Relaxed point defects in AlGa4N5 (Cmc21)

Each is one defect in a periodic cell, named by the atoms that it adds and removes. Nearby atoms may have rearranged, and its site needn't be the most stable one. Unless it was free, the lattice is the bulk crystal's, which may come from another functional.

One interstitial N atom (Al8Ga32N41, charge +3), loosely relaxed in r2SCAN+rVV10:
81
Lattice="-7.9034 -2.7364 5.1376 7.9034 2.7364 5.1376 -7.9034 8.2091 0" pbc="T T T"
N 0 2.253 1.567
N -3.175 1.806 1.948
N -4.733 4.517 1.936
N -7.903 4.608 1.891
N -1.559 4.572 1.933
N -3.175 7.303 1.945
N -9.45 7.23 1.954
N -6.346 7.229 1.952
N 0.006 1.331 2.256
Ga -4.817 0.926 2.576
Ga -3.147 3.64 2.584
Ga -6.349 3.662 2.571
Ga -11.094 6.316 2.583
Al -7.897 6.342 2.582
Ga -4.702 6.309 2.578
Ga -1.576 6.456 2.573
Al -0.005 4.032 2.695
Ga -1.953 0.658 2.765
Ga -5.942 8.867 2.764
N -7.906 0.946 4.368
N -6.356 -1.807 4.501
N -4.753 0.923 4.518
N -0.002 3.602 4.471
N -12.646 3.656 4.522
N -9.441 3.685 4.523
N -6.368 3.684 4.52
N -3.164 3.66 4.511
N 3.165 3.663 4.518
N -7.901 6.336 4.465
N -11.066 6.398 4.518
N -4.739 6.399 4.51
N -1.53 6.413 4.514
N 1.531 6.412 4.51
N -3.154 9.135 4.517
N 0.004 9.077 4.474
Al -7.902 -0.851 4.616
N -1.558 0.922 4.59
N 1.557 0.923 4.588
Ga -4.754 -0.909 5.131
Ga -9.477 1.85 5.102
Ga -6.345 1.851 5.106
Ga -14.242 4.552 5.122
Ga -11.058 4.555 5.14
Al -7.904 4.57 5.133
Ga -4.758 4.564 5.138
Ga -1.597 4.583 5.147
Ga 1.588 4.585 5.138
Ga 4.756 4.569 5.132
Ga -3.146 7.295 5.142
Al 0.002 7.313 5.141
Ga 3.148 7.292 5.136
Ga -1.548 10.027 5.128
Al -0.001 1.843 5.153
Ga -3.196 1.858 5.176
Ga 3.194 1.855 5.172
Ga -9.453 7.243 5.174
Ga -6.347 7.243 5.179
N -7.903 4.619 7.027
N -4.726 -0.917 7.084
N -6.352 1.832 7.071
N -3.181 1.821 7.095
N 3.174 1.828 7.095
N 0 1.884 7.063
N -4.73 4.556 7.076
N -1.56 4.56 7.073
N 1.532 4.567 7.065
N -9.415 7.273 7.105
N -6.359 7.26 7.109
N -3.162 7.267 7.078
Al -0.013 3.704 7.621
Ga -4.76 0.92 7.726
Ga -1.598 0.902 7.656
Ga 1.595 0.889 7.653
Ga -6.322 3.719 7.706
Ga -3.15 3.661 7.716
Ga -11.001 6.393 7.719
Al -7.888 6.37 7.725
Ga -4.741 6.372 7.723
Ga -1.555 6.394 7.71
N -1.546 0.93 9.641
N -3.157 3.657 9.658

One interstitial N atom (Al8Ga32N41, charge -1), loosely relaxed in r2SCAN+rVV10:
81
Lattice="-7.9034 -2.7364 5.1376 7.9034 2.7364 5.1376 -7.9034 8.2091 0" pbc="T T T"
N -0.028 1.886 1.866
N -1.569 4.553 1.948
N -7.915 4.653 1.897
N -3.192 1.832 1.953
N -4.747 4.584 1.952
N -9.4 7.286 1.959
N -6.371 7.273 1.962
N -3.173 7.293 1.959
Ga -4.81 0.922 2.561
Ga -1.587 0.923 2.553
Ga 1.521 0.911 2.558
Al -0.05 3.643 2.558
Ga -6.353 3.712 2.586
Ga -3.172 3.658 2.586
Ga -10.988 6.399 2.599
Al -7.895 6.388 2.584
Ga -4.757 6.401 2.589
Ga -1.571 6.392 2.579
N -7.925 0.854 4.437
N -0.028 3.626 4.431
N -4.772 0.92 4.509
N -1.553 0.915 4.482
N 1.501 0.911 4.486
N -12.651 3.653 4.521
N -9.444 3.678 4.543
N -6.389 3.685 4.542
N -3.17 3.652 4.533
N 3.105 3.651 4.54
N -7.915 6.332 4.476
N -11.067 6.392 4.541
N -4.754 6.391 4.533
N -1.547 6.413 4.53
N 1.515 6.415 4.528
N -3.188 9.131 4.523
N -0.015 9.071 4.463
N -6.373 -1.831 4.558
Al -7.927 -0.905 5.106
Ga -9.475 1.816 5.127
Ga -6.372 1.822 5.123
Ga -9.469 7.312 5.146
Ga -6.36 7.306 5.143
Al -0.015 7.314 5.143
Ga 3.138 7.286 5.143
Ga -4.763 -0.902 5.153
Ga -3.153 1.805 5.159
Ga 3.092 1.811 5.172
Al -0.028 1.871 5.165
Ga -14.258 4.535 5.155
Ga -11.062 4.557 5.157
Al -7.917 4.581 5.157
Ga -4.764 4.551 5.158
Ga -1.569 4.556 5.169
Ga 1.51 4.562 5.173
Ga 4.706 4.557 5.157
Ga -3.16 7.299 5.155
Ga -1.58 10.012 5.157
N -0.794 2.111 6.889
N 0.743 2.113 6.889
N -7.921 4.625 7.043
N -4.778 -0.922 7.092
N -6.449 1.821 7.078
N -3.342 1.804 7.096
N 3.291 1.822 7.101
N -4.753 4.543 7.096
N -1.565 4.651 7.112
N 1.523 4.659 7.115
N -9.468 7.255 7.106
N -6.366 7.252 7.105
N -3.174 7.315 7.099
Ga -4.877 0.909 7.733
Ga -3.127 3.639 7.696
Ga -6.362 3.655 7.713
Al -0.02 3.659 7.666
Ga -11.092 6.379 7.724
Al -7.918 6.383 7.715
Ga -4.744 6.365 7.715
Ga -1.568 6.438 7.722
Ga -1.787 0.848 7.766
Ga 1.741 0.851 7.768
N -1.579 0.909 9.693
N -3.172 3.65 9.65

One interstitial N atom (Al8Ga32N41, charge -3), loosely relaxed in r2SCAN+rVV10:
81
Lattice="-7.9034 -2.7364 5.1376 7.9034 2.7364 5.1376 -7.9034 8.2091 0" pbc="T T T"
N -0.017 1.863 1.836
N -3.186 1.806 1.892
N -4.774 4.543 1.906
N -1.568 4.538 1.895
N -7.866 4.687 1.87
N -9.393 7.275 1.921
N -6.354 7.267 1.971
N -3.159 7.287 1.979
Ga -1.58 0.919 2.534
Ga -6.383 3.621 2.541
Ga -3.173 3.639 2.529
Al -0.049 3.626 2.52
Ga -4.787 0.914 2.569
Ga 1.502 0.897 2.601
Ga -11.003 6.429 2.586
Al -7.873 6.398 2.572
Ga -4.75 6.367 2.582
Ga -1.55 6.358 2.579
N -7.926 0.831 4.396
N -1.539 0.848 4.437
N 0.046 3.614 4.364
N -3.222 3.683 4.424
N -4.727 0.927 4.512
N -12.622 3.633 4.514
N -6.402 3.659 4.502
N -7.882 6.32 4.464
N -11.06 6.383 4.534
N -4.748 6.399 4.523
N -1.526 6.379 4.526
N 1.538 6.4 4.502
N -3.17 9.126 4.519
N 0.012 9.063 4.451
N -6.31 -1.853 4.594
N 1.471 0.939 4.55
N 3.11 3.614 4.569
N -9.437 3.728 4.594
Al -7.892 -0.923 5.065
Ga -9.462 1.819 5.055
Ga -6.362 1.788 5.079
Ga -4.765 4.537 5.107
Ga 1.524 4.544 5.133
Ga 4.741 4.532 5.068
Ga -9.45 7.287 5.131
Ga -3.126 7.279 5.142
Al -0.003 7.295 5.123
Ga 3.172 7.257 5.099
Ga -1.557 10.037 5.102
Ga -4.735 -0.887 5.179
Ga 3.104 1.789 5.175
Ga -14.228 4.523 5.162
Ga -11.06 4.564 5.182
Al -7.891 4.578 5.166
Ga -6.344 7.317 5.162
Ga -3.054 1.87 5.263
Al -0.136 1.9 5.284
Ga -1.567 4.45 5.26
N -1.528 2.74 6.319
N -6.453 1.795 7.034
N -7.886 4.606 7.049
N -4.797 -0.996 7.112
N 3.243 1.815 7.106
N -4.691 4.489 7.05
N 1.481 4.517 7.079
N -6.296 7.18 7.11
N -9.42 7.273 7.083
N -3.175 7.358 7.088
N -3.422 1.611 7.201
N 0.322 1.68 7.161
N -1.517 4.875 7.239
Ga -1.54 1.022 7.592
Ga -3.005 3.545 7.575
Al -0.151 3.532 7.558
Ga -6.31 3.618 7.681
Ga -4.679 6.307 7.698
Ga -11.053 6.412 7.717
Al -7.883 6.376 7.701
Ga -4.938 0.816 7.774
Ga 1.751 0.791 7.796
Ga -1.543 6.584 7.781
N -1.53 0.922 9.617
N -3.149 3.63 9.59

One interstitial N atom (Al8Ga32N41, charge +2, atomic moments summing to 0.7 μB), loosely relaxed in r2SCAN+rVV10:
81
Lattice="-7.9034 -2.7364 5.1376 7.9034 2.7364 5.1376 -7.9034 8.2091 0" pbc="T T T"
N -0.014 2.308 1.57
N -4.727 4.519 1.933
N -7.9 4.606 1.883
N -1.559 4.587 1.93
N -3.173 7.305 1.943
N -3.162 1.796 1.955
N -9.472 7.2 1.956
N -6.343 7.221 1.955
N -0.004 1.324 2.272
Ga -4.805 0.928 2.583
Ga -3.138 3.641 2.578
Ga -6.344 3.663 2.563
Al 0.009 3.947 2.622
Ga -11.097 6.312 2.59
Al -7.903 6.342 2.579
Ga -4.706 6.317 2.573
Ga -1.573 6.446 2.566
Ga -1.884 0.665 2.735
Ga 1.883 0.682 2.753
N -7.903 0.951 4.357
N 0.004 3.599 4.437
N -6.373 -1.795 4.516
N -4.753 0.927 4.526
N -12.65 3.661 4.519
N -9.44 3.689 4.513
N -6.364 3.689 4.513
N -3.155 3.654 4.51
N 3.166 3.661 4.527
N -7.901 6.338 4.465
N -11.078 6.396 4.529
N -4.736 6.392 4.508
N -1.529 6.412 4.51
N 1.535 6.413 4.509
N -3.162 9.135 4.521
N 0.001 9.077 4.473
N -1.562 0.91 4.582
N 1.574 0.91 4.6
Al -7.916 -0.83 4.777
Ga -4.764 -0.908 5.147
Al 0.004 1.836 5.125
Ga -9.469 1.855 5.1
Ga -6.347 1.858 5.109
Ga -14.248 4.56 5.126
Ga -11.059 4.553 5.137
Al -7.903 4.574 5.13
Ga -4.749 4.561 5.134
Ga -1.576 4.576 5.131
Ga 1.577 4.58 5.127
Ga 4.759 4.566 5.135
Ga -3.146 7.292 5.137
Al 0.004 7.31 5.134
Ga 3.15 7.297 5.132
Ga -1.556 10.023 5.13
Ga -3.181 1.847 5.174
Ga 3.187 1.849 5.19
Ga -9.46 7.245 5.174
Ga -6.339 7.244 5.183
N -0.002 1.883 7.031
N -7.9 4.624 7.025
N -4.746 -0.918 7.103
N -3.173 1.82 7.096
N 3.166 1.826 7.115
N -6.335 1.863 7.073
N -4.721 4.563 7.073
N -1.55 4.556 7.062
N 1.535 4.563 7.061
N -9.426 7.275 7.105
N -6.366 7.267 7.113
N -3.165 7.264 7.074
Al -0.008 3.686 7.624
Ga -4.758 0.93 7.731
Ga -1.581 0.91 7.673
Ga 1.571 0.903 7.675
Ga -6.316 3.714 7.701
Ga -3.143 3.66 7.714
Ga -11.019 6.393 7.721
Al -7.895 6.373 7.721
Ga -4.746 6.376 7.718
Ga -1.554 6.391 7.699
N -1.542 0.929 9.646
N -3.154 3.659 9.658

One interstitial N atom (Al8Ga32N41, charge -2, atomic moments summing to 0.8 μB), loosely relaxed in r2SCAN+rVV10:
81
Lattice="-7.9034 -2.7364 5.1376 7.9034 2.7364 5.1376 -7.9034 8.2091 0" pbc="T T T"
N -0.015 1.862 1.845
N -3.185 1.801 1.917
N -4.765 4.531 1.924
N -1.561 4.534 1.903
N -7.88 4.671 1.873
N -9.412 7.274 1.939
N -6.359 7.266 1.967
N -3.165 7.278 1.966
Ga -1.576 0.917 2.549
Ga -6.383 3.621 2.543
Al -0.029 3.631 2.508
Ga -4.79 0.912 2.574
Ga 1.517 0.899 2.588
Ga -3.162 3.633 2.551
Ga -11.033 6.431 2.586
Al -7.882 6.393 2.571
Ga -4.753 6.363 2.579
Ga -1.554 6.363 2.562
N -7.926 0.83 4.393
N 0.051 3.63 4.353
N -4.723 0.927 4.514
N -1.53 0.872 4.469
N 1.485 0.94 4.537
N -12.626 3.634 4.514
N -6.39 3.657 4.501
N -3.181 3.673 4.471
N -7.889 6.322 4.461
N -11.062 6.387 4.53
N -4.746 6.391 4.519
N -1.527 6.403 4.511
N 1.539 6.404 4.508
N -3.172 9.126 4.519
N 0.009 9.067 4.452
N -6.324 -1.844 4.574
N 3.129 3.624 4.553
N -9.436 3.713 4.566
Al -7.895 -0.922 5.08
Ga -9.462 1.818 5.069
Ga -6.357 1.791 5.081
Ga -4.759 4.536 5.118
Ga 1.541 4.55 5.126
Ga 4.746 4.534 5.101
Ga -9.452 7.286 5.135
Ga -3.138 7.284 5.14
Al 0.001 7.303 5.122
Ga 3.169 7.263 5.115
Ga -1.56 10.024 5.122
Ga -4.739 -0.893 5.17
Ga 3.112 1.796 5.165
Ga -3.058 1.854 5.245
Al -0.088 1.903 5.226
Ga -14.23 4.527 5.158
Ga -1.538 4.52 5.198
Ga -11.059 4.561 5.168
Al -7.891 4.573 5.152
Ga -6.346 7.31 5.152
N -1.404 2.8 6.378
N -6.423 1.792 7.033
N -7.89 4.597 7.036
N -4.784 -0.982 7.104
N 0.236 1.634 7.128
N 3.195 1.812 7.102
N -4.708 4.491 7.06
N 1.477 4.511 7.075
N -9.432 7.248 7.088
N -6.313 7.176 7.101
N -3.195 7.362 7.083
N -3.35 1.648 7.179
N -1.574 4.855 7.19
Ga -3.045 3.574 7.627
Al -0.135 3.555 7.576
Ga -1.556 0.94 7.66
Ga -6.322 3.618 7.685
Ga -4.697 6.311 7.7
Ga -11.06 6.391 7.716
Al -7.89 6.359 7.7
Ga -4.889 0.834 7.754
Ga 1.709 0.778 7.78
Ga -1.571 6.578 7.756
N -1.534 0.913 9.643
N -3.151 3.629 9.612

One interstitial Ga atom (Al8Ga33N40, charge +3), loosely relaxed in r2SCAN+rVV10:
81
Lattice="-7.9034 -2.7364 5.1376 7.9034 2.7364 5.1376 -7.9034 8.2091 0" pbc="T T T"
N 0.017 1.9 1.87
N -7.905 4.614 1.917
N -9.438 7.268 1.941
N -6.393 7.29 1.932
N -3.164 7.297 1.923
N -3.149 1.818 1.986
N -4.749 4.571 1.99
N -1.528 4.553 1.983
Ga -1.518 0.895 2.511
Ga -4.771 6.447 2.517
Ga -4.753 0.921 2.565
Ga 1.55 0.903 2.568
Al -0.002 3.639 2.565
Ga -6.354 3.664 2.562
Ga -3.152 3.658 2.566
Ga -11.053 6.397 2.576
Al -7.905 6.377 2.564
Ga -1.595 6.405 2.584
N -8.046 0.803 4.409
N -6.38 -1.781 4.517
N -1.42 0.868 4.468
N 1.55 0.957 4.517
N -0.005 3.614 4.457
N -12.655 3.651 4.504
N -9.43 3.666 4.532
N -7.878 6.314 4.457
N -11.069 6.413 4.514
N -1.55 6.414 4.532
N -4.747 6.534 4.466
N -0.008 9.076 4.456
N -3.159 9.152 4.513
N -4.751 0.987 4.577
N -6.333 3.643 4.583
N -3.201 3.637 4.56
N 3.143 3.658 4.585
N 1.507 6.413 4.589
Ga -6.559 1.713 4.942
Ga -2.95 1.72 4.986
Ga -4.752 4.787 4.981
Al -7.935 -0.937 5.126
Al 0.044 1.848 5.122
Ga -14.263 4.571 5.122
Ga -11.057 4.57 5.125
Ga -1.561 4.583 5.143
Ga -9.44 7.242 5.134
Ga -6.379 7.344 5.138
Ga -1.565 10.027 5.13
Ga -4.762 -0.925 5.155
Ga -9.521 1.848 5.18
Ga 3.157 1.801 5.177
Al -7.914 4.578 5.159
Ga 1.541 4.565 5.181
Ga 4.748 4.555 5.176
Ga -3.129 7.347 5.154
Al -0.031 7.333 5.168
Ga 3.121 7.315 5.18
Ga -4.786 2.705 6.123
N -3.24 1.861 7.049
N -0.027 1.869 7.005
N -4.761 4.476 7.043
N -7.943 4.636 7.043
N -4.745 -0.95 7.088
N -6.318 1.848 7.06
N 3.151 1.826 7.115
N 1.518 4.542 7.144
N -1.533 4.569 7.085
N -9.455 7.296 7.08
N -6.38 7.279 7.087
N -3.172 7.283 7.09
Ga -1.555 0.904 7.702
Ga 1.549 0.921 7.709
Al -0.036 3.618 7.655
Ga -11.045 6.373 7.713
Al -7.924 6.401 7.71
Ga -4.77 6.419 7.71
Ga -1.558 6.413 7.72
Ga -4.755 0.77 7.846
Ga -6.476 3.737 7.835
Ga -3.059 3.727 7.823
N -1.57 0.93 9.646
N -3.196 3.662 9.709

One interstitial Ga atom (Al8Ga33N40, charge +1), loosely relaxed in r2SCAN+rVV10:
81
Lattice="-7.9034 -2.7364 5.1376 7.9034 2.7364 5.1376 -7.9034 8.2091 0" pbc="T T T"
N -3.157 1.835 1.938
N -0.054 1.916 1.882
N -7.912 4.521 1.883
N -4.756 4.521 1.946
N -1.544 4.545 1.94
N -9.474 7.304 1.949
N -6.372 7.285 1.936
N -3.131 7.309 1.942
Ga 1.581 0.994 2.362
Al -7.944 6.319 2.395
Ga -4.738 0.947 2.547
Ga -11.051 6.37 2.546
Ga -4.729 6.37 2.476
Ga -1.572 0.929 2.56
Ga -6.351 3.629 2.585
Ga -3.151 3.66 2.574
Al -0.014 3.66 2.559
Ga -1.565 6.365 2.563
N -7.999 6.219 4.249
N 1.574 1.091 4.273
N -7.913 0.867 4.431
N -0.018 3.636 4.449
N -4.749 6.397 4.445
N -4.735 0.947 4.487
N -1.55 0.941 4.514
N -9.437 3.648 4.525
N -6.375 3.66 4.533
N -3.179 3.674 4.513
N 3.165 3.685 4.52
N -11.084 6.376 4.487
N -1.566 6.388 4.511
N 1.524 6.402 4.506
N -3.176 9.132 4.51
N -12.591 3.617 4.593
Ga -6.396 7.34 4.552
N -6.351 -1.702 4.73
N -0.092 8.993 4.668
Al 0.02 1.871 5.007
Ga -14.243 4.546 5.033
Ga -9.47 7.253 5.005
Ga -9.474 1.818 5.127
Ga -6.348 1.817 5.126
Ga -3.157 1.85 5.13
Ga 3.13 1.837 5.094
Ga -11.027 4.549 5.147
Al -7.911 4.566 5.11
Ga -4.778 4.58 5.129
Ga -1.585 4.559 5.134
Ga 1.556 4.567 5.129
Ga 4.746 4.578 5.145
Ga -3.173 7.29 5.128
Al -7.948 -0.852 5.162
Ga -4.675 -0.845 5.172
Al -0.028 7.214 5.177
Ga 3.146 7.262 5.15
Ga -1.618 10.047 5.17
Ga -7.469 7.989 6.432
N 0.046 1.804 7.016
N -7.901 4.61 7.03
N -4.65 -0.868 7.066
N -6.373 1.798 7.08
N -3.172 1.839 7.072
N 3.173 1.83 7.062
N -1.539 4.516 7.082
N 1.529 4.523 7.08
N -4.759 4.577 7.074
N -9.337 7.272 7.103
N -3.177 7.272 7.075
Ga -4.758 0.938 7.724
Ga -6.337 3.64 7.693
Al -0.002 3.637 7.685
Ga -3.165 3.672 7.704
Ga -11.041 6.381 7.716
Ga -1.569 6.36 7.719
Ga -1.633 0.951 7.75
Ga -4.734 6.375 7.782
N -6.409 7.318 7.85
Ga 1.71 1.087 7.996
Al -7.948 6.201 7.981
N -3.162 3.653 9.639
N -1.538 0.934 9.665

One interstitial Ga atom (Al8Ga33N40, charge +2, atomic moments summing to 0.8 μB), loosely relaxed in r2SCAN+rVV10:
81
Lattice="-7.9034 -2.7364 5.1376 7.9034 2.7364 5.1376 -7.9034 8.2091 0" pbc="T T T"
N 0.009 1.893 1.88
N -7.928 4.635 1.894
N -9.446 7.278 1.945
N -6.395 7.279 1.945
N -3.172 7.288 1.935
N -3.15 1.823 1.961
N -4.749 4.57 1.96
N -1.507 4.563 1.959
Ga -4.749 0.898 2.522
Ga -1.537 0.905 2.529
Ga -6.369 3.674 2.519
Ga -3.137 3.673 2.529
Ga -4.774 6.422 2.541
Ga 1.539 0.894 2.569
Al -0.01 3.632 2.578
Ga -11.053 6.39 2.575
Al -7.918 6.383 2.57
Ga -1.595 6.401 2.579
N -7.968 0.836 4.424
N -6.386 -1.803 4.52
N -4.743 0.877 4.476
N -1.483 0.909 4.489
N 1.53 0.939 4.517
N 0.004 3.606 4.464
N -12.664 3.666 4.514
N -9.452 3.674 4.523
N -6.428 3.7 4.476
N -3.122 3.69 4.475
N -7.911 6.346 4.46
N -11.064 6.393 4.513
N -1.545 6.425 4.525
N -4.756 6.456 4.49
N -3.164 9.137 4.51
N -0.014 9.081 4.45
N 3.159 3.643 4.597
N 1.505 6.422 4.602
Ga -6.438 1.783 4.923
Ga -3.059 1.784 4.964
Ga -4.764 4.656 4.976
Al -7.914 -0.913 5.132
Ga -4.762 -0.946 5.132
Al 0.017 1.843 5.127
Ga -14.271 4.564 5.134
Ga -11.065 4.563 5.136
Al -7.939 4.599 5.13
Ga -1.544 4.591 5.128
Ga -9.468 7.283 5.134
Ga -6.371 7.314 5.139
Ga -3.152 7.316 5.145
Ga -1.57 10.03 5.135
Ga 3.144 1.779 5.171
Ga -9.465 1.855 5.166
Ga 1.547 4.56 5.16
Ga 4.767 4.556 5.163
Al -0.041 7.345 5.162
Ga 3.137 7.323 5.162
Ga -4.782 2.705 6.355
N -0.015 1.875 7.014
N -7.952 4.645 7.027
N -4.75 -0.969 7.078
N -6.347 1.83 7.148
N -3.192 1.835 7.121
N 3.151 1.796 7.091
N -4.758 4.535 7.127
N 1.529 4.545 7.11
N -1.51 4.575 7.082
N -9.459 7.296 7.084
N -6.387 7.281 7.088
N -3.175 7.286 7.084
Ga -1.539 0.905 7.714
Ga 1.548 0.917 7.711
Al -0.008 3.627 7.667
Ga -11.045 6.367 7.711
Al -7.929 6.405 7.704
Ga -4.773 6.433 7.72
Ga -1.562 6.42 7.714
Ga -3.026 3.744 7.839
Ga -4.746 0.733 7.867
Ga -6.5 3.761 7.855
N -1.543 0.932 9.659
N -3.164 3.671 9.719

One interstitial Al atom (Al9Ga32N40, charge +3), loosely relaxed in r2SCAN+rVV10:
81
Lattice="-7.9034 -2.7364 5.1376 7.9034 2.7364 5.1376 -7.9034 8.2091 0" pbc="T T T"
N 0.032 1.894 1.882
N -7.892 4.605 1.932
N -6.382 7.28 1.945
N -3.156 7.291 1.934
N -3.141 1.812 2.006
N -1.513 4.547 1.997
N -4.735 4.563 2.011
N -9.43 7.261 1.953
Ga -1.507 0.891 2.524
Ga -4.759 6.439 2.535
Ga -4.744 0.918 2.6
Ga 1.56 0.892 2.582
Al 0.024 3.64 2.57
Ga -6.341 3.658 2.591
Ga -3.136 3.651 2.593
Ga -11.048 6.386 2.588
Al -7.896 6.369 2.578
Ga -1.589 6.399 2.597
N -8.034 0.8 4.425
N -6.37 -1.788 4.53
N -1.414 0.863 4.481
N 1.561 0.946 4.534
N -12.645 3.637 4.513
N 0.01 3.609 4.465
N -9.418 3.662 4.545
N -7.869 6.306 4.473
N -11.061 6.409 4.527
N -1.542 6.405 4.546
N -4.736 6.519 4.484
N -3.151 9.146 4.528
N 0.001 9.069 4.472
N -4.743 1.003 4.621
N -6.311 3.627 4.618
N -3.205 3.621 4.593
N 3.154 3.653 4.596
N 1.519 6.405 4.6
Ga -6.547 1.711 4.963
Ga -2.946 1.716 4.995
Ga -4.744 4.769 4.991
Al -7.926 -0.943 5.136
Al 0.052 1.841 5.131
Ga -14.251 4.563 5.133
Ga -11.049 4.563 5.135
Ga -9.432 7.237 5.148
Ga -1.557 10.024 5.141
Ga -4.753 -0.924 5.169
Ga -9.512 1.844 5.193
Ga 3.166 1.797 5.196
Al -7.898 4.568 5.174
Ga -1.554 4.571 5.152
Ga 1.551 4.558 5.199
Ga 4.755 4.552 5.195
Ga -6.366 7.332 5.156
Ga -3.119 7.339 5.168
Al -0.021 7.324 5.182
Ga 3.132 7.307 5.2
Al -4.772 2.695 6.177
N -6.275 1.858 7.048
N -3.264 1.871 7.039
N -0.021 1.864 7.017
N -4.752 4.427 7.032
N -4.737 -0.959 7.103
N 3.158 1.824 7.135
N -7.935 4.629 7.06
N -1.522 4.56 7.097
N -9.451 7.296 7.095
N -6.368 7.263 7.103
N -3.163 7.27 7.104
N 1.531 4.537 7.162
Ga -1.565 0.912 7.707
Ga 1.556 0.909 7.721
Al -0.024 3.613 7.672
Ga -11.037 6.366 7.726
Al -7.92 6.397 7.726
Ga -4.757 6.387 7.716
Ga -1.547 6.404 7.732
Ga -6.465 3.729 7.846
Ga -3.049 3.72 7.832
Ga -4.743 0.76 7.857
N -1.566 0.928 9.656
N -3.186 3.656 9.719

One interstitial Al atom (Al9Ga32N40, charge +2, atomic moments summing to 0.7 μB), loosely relaxed in r2SCAN+rVV10:
81
Lattice="-7.9034 -2.7364 5.1376 7.9034 2.7364 5.1376 -7.9034 8.2091 0" pbc="T T T"
N 0.033 1.897 1.876
N -7.896 4.61 1.93
N -6.385 7.28 1.946
N -3.154 7.289 1.935
N -3.139 1.812 2.003
N -1.508 4.549 1.995
N -4.737 4.561 2.007
N -9.428 7.26 1.954
Ga -1.506 0.892 2.523
Ga -4.759 6.436 2.534
Ga -4.744 0.92 2.603
Ga 1.559 0.893 2.582
Al 0.028 3.643 2.568
Ga -6.344 3.659 2.593
Ga -3.135 3.652 2.594
Ga -11.047 6.386 2.591
Al -7.897 6.37 2.581
Ga -1.586 6.398 2.598
N -8.045 0.792 4.414
N -6.371 -1.789 4.531
N -1.401 0.857 4.476
N 1.561 0.946 4.533
N -12.648 3.639 4.513
N 0.011 3.608 4.46
N -9.419 3.664 4.546
N -7.87 6.304 4.473
N -11.063 6.408 4.529
N -1.539 6.406 4.546
N -4.737 6.527 4.48
N -3.149 9.144 4.527
N 0 9.068 4.471
N -4.744 1.004 4.619
N -6.321 3.631 4.612
N -3.201 3.624 4.588
N 3.155 3.648 4.604
N 1.513 6.407 4.606
Ga -6.556 1.71 4.965
Ga -2.938 1.716 4.994
Ga -4.746 4.771 4.994
Al -7.926 -0.941 5.133
Al 0.055 1.844 5.129
Ga -14.251 4.563 5.134
Ga -11.051 4.563 5.136
Ga -1.556 4.569 5.148
Ga -9.433 7.238 5.149
Ga -1.557 10.024 5.142
Ga -4.754 -0.916 5.169
Ga -9.51 1.844 5.192
Ga 3.168 1.794 5.2
Al -7.898 4.568 5.175
Ga 1.551 4.558 5.198
Ga 4.758 4.551 5.194
Ga -6.367 7.331 5.157
Ga -3.12 7.336 5.169
Al -0.023 7.327 5.184
Ga 3.131 7.306 5.199
Al -4.772 2.689 6.18
N -3.263 1.868 7.044
N -0.018 1.865 7.012
N -4.752 4.426 7.035
N -4.736 -0.961 7.104
N 3.16 1.822 7.137
N -6.277 1.856 7.052
N -7.935 4.633 7.06
N -1.519 4.563 7.093
N -9.446 7.296 7.097
N -6.369 7.265 7.105
N -3.164 7.271 7.105
N 1.529 4.537 7.159
Ga -1.568 0.917 7.705
Ga 1.556 0.911 7.722
Al -0.025 3.613 7.668
Ga -11.036 6.366 7.726
Al -7.918 6.397 7.727
Ga -4.758 6.38 7.714
Ga -1.548 6.404 7.733
Ga -6.463 3.728 7.849
Ga -3.047 3.719 7.834
Ga -4.744 0.761 7.863
N -1.562 0.924 9.655
N -3.186 3.657 9.722

N in place of one Ga atom (Al8Ga31N41, charge +2), loosely relaxed in r2SCAN+rVV10:
80
Lattice="-7.9034 -2.7364 5.1376 7.9034 2.7364 5.1376 -7.9034 8.2091 0" pbc="T T T"
N -0.005 1.89 1.889
N -7.906 4.602 1.898
N -3.188 7.284 1.945
N -3.175 1.785 1.96
N -4.752 4.547 1.95
N -1.546 4.543 1.964
N -9.474 7.263 1.974
N -6.387 7.271 1.956
Ga 1.54 0.908 2.483
Ga -4.753 0.851 2.557
Ga -1.555 0.91 2.559
Ga -6.347 3.637 2.566
Ga -3.163 3.635 2.565
Al -0.014 3.646 2.584
Ga -11.116 6.418 2.56
Al -7.931 6.358 2.566
Ga -4.772 6.369 2.591
Ga -1.572 6.391 2.576
N -7.928 0.887 4.447
N 1.552 0.939 4.442
N 3.185 3.632 4.436
N -3.168 9.144 4.432
N -1.511 0.926 4.514
N -12.659 3.638 4.498
N -6.375 3.609 4.531
N -3.197 3.579 4.515
N 0 3.597 4.472
N -9.494 3.726 4.525
N -7.967 6.332 4.468
N -4.77 6.376 4.533
N -1.556 6.405 4.532
N 1.525 6.389 4.53
N 0.029 9.109 4.47
N -6.049 -1.611 4.636
N -4.741 0.547 4.625
N -11.402 6.579 4.621
N -4.755 -0.909 5.123
Al 0.026 1.838 5.124
Ga 3.154 1.816 5.08
Ga -9.496 1.85 5.146
Ga -4.768 4.529 5.147
Ga -1.579 4.541 5.137
Ga 1.58 4.543 5.128
Ga 4.779 4.543 5.128
Al -7.921 4.56 5.145
Ga -6.368 7.306 5.128
Ga -3.17 7.309 5.131
Al -0.001 7.306 5.141
Ga 3.14 7.27 5.143
Ga -1.562 10.024 5.131
Al -7.858 -0.827 5.161
Ga -6.381 1.769 5.163
Ga -3.113 1.754 5.167
Ga -14.194 4.547 5.166
Ga -11.133 4.561 5.163
Ga -9.5 7.335 5.161
N -4.746 -0.916 6.693
N 3.158 1.817 7.003
N 0.035 1.867 7.043
N -7.91 4.615 7.039
N -6.379 1.798 7.093
N -3.133 1.808 7.087
N -4.75 4.543 7.086
N -1.541 4.549 7.091
N 1.56 4.517 7.11
N -9.435 7.283 7.086
N -6.377 7.312 7.108
N -3.182 7.323 7.1
Ga -4.748 0.939 7.626
Ga -11.04 6.381 7.622
Ga -1.527 0.915 7.717
Ga 1.619 0.947 7.69
Al -0.007 3.645 7.691
Ga -6.352 3.654 7.714
Ga -3.149 3.656 7.713
Al -7.899 6.378 7.706
Ga -4.766 6.377 7.692
Ga -1.578 6.4 7.698
N -1.441 0.931 9.673
N -3.161 3.644 9.657
